Relaxed point defects in TiW3 (Fm-3m)

Each is one defect in a periodic cell, named by the atoms that it adds and removes. Nearby atoms may have rearranged, and its site needn't be the most stable one. Unless it was free, the lattice is the bulk crystal's, which may come from another functional.

One interstitial H atom (HTi8W24), relaxed in r2SCAN with the lattice free:
33
Lattice="0 -6.3325 -6.338 -6.3355 -6.3293 -0.0032 -6.3355 6.3293 0.0032" pbc="T T T"
W -6.333 -9.479 -6.323
W -9.493 -6.325 -6.326
Ti -6.333 -6.322 -6.335
W -3.172 -6.325 -6.326
Ti -9.492 -3.154 -6.323
W -6.333 -3.158 -6.334
Ti -3.173 -3.154 -6.323
Ti -6.333 0.001 -6.325
W -7.917 -7.912 -4.753
W -4.748 -7.912 -4.753
W -7.92 -4.741 -4.754
W -4.745 -4.741 -4.754
W -11.084 -4.739 -4.745
W -1.582 -4.739 -4.745
W -7.919 -1.57 -4.748
W -4.746 -1.57 -4.748
W -6.333 -6.373 -3.199
Ti -9.502 -6.323 -3.163
Ti -12.668 -3.161 -3.163
W -9.505 -3.155 -3.161
W -3.16 -3.155 -3.161
Ti -6.333 -3.113 -3.192
Ti -9.499 0.007 -3.16
W -6.333 0.012 -3.162
H -6.333 -4.736 -2.333
W -7.974 -4.737 -1.554
W -4.691 -4.737 -1.554
W -11.083 -1.575 -1.578
W -7.915 -1.573 -1.578
W -4.75 -1.573 -1.578
W -1.583 -1.575 -1.578
W -7.914 1.591 -1.574
W -4.752 1.591 -1.574

One interstitial C atom (CTi16W48), relaxed in r2SCAN with the lattice free:
65
Lattice="-6.3179 6.3179 6.3789 -6.3179 -6.3179 6.3788 6.3179 -6.3179 6.3788" pbc="T T T"
Ti 0.004 -0.007 0.014
W 1.545 -1.617 1.658
W -0.024 -0.007 3.207
W -4.731 -1.605 4.779
W -1.595 -1.605 4.779
W 1.562 -1.6 4.784
W -4.731 1.591 4.779
W -1.595 1.591 4.779
Ti -0.012 -6.325 6.393
Ti -3.163 -3.174 6.393
W -0.009 -3.171 6.371
Ti 3.155 -3.183 6.357
W -3.163 -0.007 6.368
Ti -0.021 -0.007 6.357
Ti -3.163 3.16 6.393
W -3.163 -6.325 6.758
W 1.545 -1.617 7.919
W -1.552 -7.935 8.037
W 1.579 -4.75 7.967
W 4.731 -4.75 7.967
W -4.773 -4.714 8.037
W -1.552 -4.714 8.037
W -4.737 -1.583 7.967
W -1.588 -1.583 7.967
W -4.737 1.569 7.967
W -1.588 1.569 7.967
W 3.155 -3.168 9.534
W -6.319 -0.007 9.534
W -0.006 -0.007 9.534
Ti -3.163 -6.325 9.641
W 0.016 -6.325 9.586
Ti 3.155 -6.325 9.569
Ti -6.325 -3.162 9.565
Ti 0 -3.162 9.565
W -3.163 -3.146 9.586
Ti -3.163 -0.007 9.569
Ti -6.325 3.149 9.565
W -3.163 3.132 9.586
W -11.009 -1.535 11.142
W -7.953 -1.535 11.142
W -11.009 1.521 11.142
W -7.953 1.521 11.142
W -1.57 -7.918 11.163
W -4.756 -4.732 11.163
W -1.57 -4.732 11.163
W -4.761 -1.575 11.158
W -1.565 -1.575 11.158
C -9.481 -0.007 11.162
W -4.761 1.561 11.158
W -1.565 1.561 11.158
W 0.002 -9.489 12.749
W -3.163 -6.325 12.703
Ti 0.013 -6.325 12.736
W -6.327 -3.16 12.75
W 0.002 -3.16 12.75
Ti -3.163 -3.149 12.736
W -3.163 -0.007 12.747
W -1.552 -7.935 14.297
W -4.773 -4.714 14.297
W -1.552 -4.714 14.297
W -4.739 -1.581 14.346
W -1.587 -1.581 14.346
Ti -3.163 -6.325 15.591
Ti -6.318 -3.169 15.944
W -3.163 -3.163 15.913

One interstitial B atom (BTi16W48), relaxed in r2SCAN with the lattice free:
65
Lattice="-6.3212 6.3212 6.3831 -6.3212 -6.3212 6.3831 6.3212 -6.3212 6.3831" pbc="T T T"
W 1.547 -1.63 1.667
Ti -3.158 -0.013 3.192
W -0.02 -0.013 3.212
W -4.725 -1.611 4.783
W -1.591 -1.611 4.783
W 1.569 -1.608 4.786
W -4.725 1.584 4.783
W -1.591 1.584 4.783
Ti -6.305 -6.335 6.397
Ti -0.011 -6.335 6.397
Ti -3.158 -3.187 6.397
W 0 -3.176 6.376
Ti 3.163 -3.193 6.36
Ti -6.299 -0.013 6.36
W -3.158 -0.013 6.374
Ti -0.016 -0.013 6.36
W -3.158 -6.335 6.814
W 1.55 -1.627 7.917
W -1.542 -7.951 8.05
W 1.588 -4.761 7.972
W 4.739 -4.761 7.972
W -4.774 -4.718 8.05
W -1.542 -4.718 8.05
W -4.731 -1.589 7.972
W -1.584 -1.589 7.972
W -4.731 1.562 7.972
W -1.584 1.562 7.972
W 3.163 -3.172 9.542
W -6.32 -0.013 9.542
W 0.004 -0.013 9.542
W 0.026 -6.335 9.595
Ti -6.32 -3.173 9.569
W -3.158 -3.151 9.595
Ti 0.004 -3.173 9.569
Ti -3.158 -0.013 9.575
Ti -6.32 3.146 9.569
W -3.158 3.124 9.595
Ti -3.158 -6.335 9.653
W -11.021 -1.556 11.145
W -7.937 -1.556 11.145
W -11.021 1.529 11.145
W -7.937 1.529 11.145
W -1.564 -7.929 11.169
W -4.752 -4.74 11.169
W -1.564 -4.74 11.169
W -4.755 -1.58 11.166
W -1.56 -1.58 11.166
B -9.479 -0.013 11.18
W -4.755 1.554 11.166
W -1.56 1.554 11.166
W -3.158 -6.335 12.7
Ti -3.158 -3.155 12.743
W 0.005 -9.497 12.759
Ti -9.479 -3.161 12.78
W -6.321 -3.172 12.759
W 0.005 -3.172 12.759
W -3.158 -0.013 12.757
W -1.544 -7.948 14.3
W -4.771 -4.721 14.3
W -1.544 -4.721 14.3
W -4.733 -1.587 14.355
W -1.583 -1.587 14.355
Ti -3.158 -6.335 15.564
W -3.158 -3.176 15.925
Ti -6.318 -3.175 15.952

One interstitial N atom (NTi16W48), relaxed in r2SCAN with the lattice free:
65
Lattice="-6.3752 6.3163 6.3163 -6.3752 -6.3163 6.3163 6.3752 -6.3163 6.3163" pbc="T T T"
W -1.585 1.562 1.583
Ti 0.023 -3.155 3.159
W 3.175 -3.154 3.159
Ti -3.185 -0.013 3.159
W 0.014 -0.013 3.159
W -4.773 -1.61 4.728
W -1.585 -1.588 4.735
W -4.773 1.583 4.728
W -1.585 1.562 4.735
W -1.541 -4.722 4.767
W 1.596 -4.738 4.751
W 4.727 -4.727 4.762
Ti 0.023 -6.33 6.333
W 3.175 -6.33 6.334
W -6.363 -3.178 6.31
Ti -3.183 -3.175 6.313
W 0.012 -3.165 6.324
Ti 3.192 -3.167 6.321
Ti -6.352 -0.013 6.301
W -3.2 -0.013 6.3
Ti -0.011 -0.013 6.322
Ti -3.183 3.149 6.313
W -6.363 3.152 6.31
W -4.773 -4.76 7.879
W -1.585 -4.753 7.9
W 1.602 -4.733 7.906
W -7.916 -1.621 7.867
W -4.779 -1.605 7.884
W -1.648 -1.616 7.873
W -7.916 1.595 7.867
W -4.779 1.578 7.884
W -1.648 1.589 7.873
W -7.96 4.728 7.899
Ti -3.185 -6.33 9.475
W 0.014 -6.33 9.475
W -9.526 -3.178 9.475
Ti -6.352 -3.188 9.475
W -3.2 -3.189 9.475
Ti -0.011 -3.167 9.475
Ti -9.226 -0.013 9.475
W -6.325 -0.013 9.475
Ti -3.255 -0.013 9.475
W -0.332 -0.013 9.475
W -9.526 3.151 9.475
W -4.773 -7.899 11.072
W -1.585 -7.906 11.05
W -4.773 -4.76 11.072
W -1.585 -4.753 11.05
W -7.916 -1.621 11.083
W -4.779 -1.605 11.067
W -1.648 -1.616 11.078
W -3.151 -6.33 12.627
W -6.363 -3.178 12.64
Ti -3.183 -3.175 12.638
W -9.526 -0.013 12.64
Ti -0.011 -0.013 12.629
W -11.148 -1.583 14.195
W -7.96 -1.59 14.217
W -4.773 -1.61 14.222
W -4.762 -7.865 14.257
W -4.762 -4.795 14.257
N -4.751 -6.33 15.792
Ti -6.386 -3.176 15.792
W -4.762 -7.865 17.327
W -4.762 -4.795 17.327
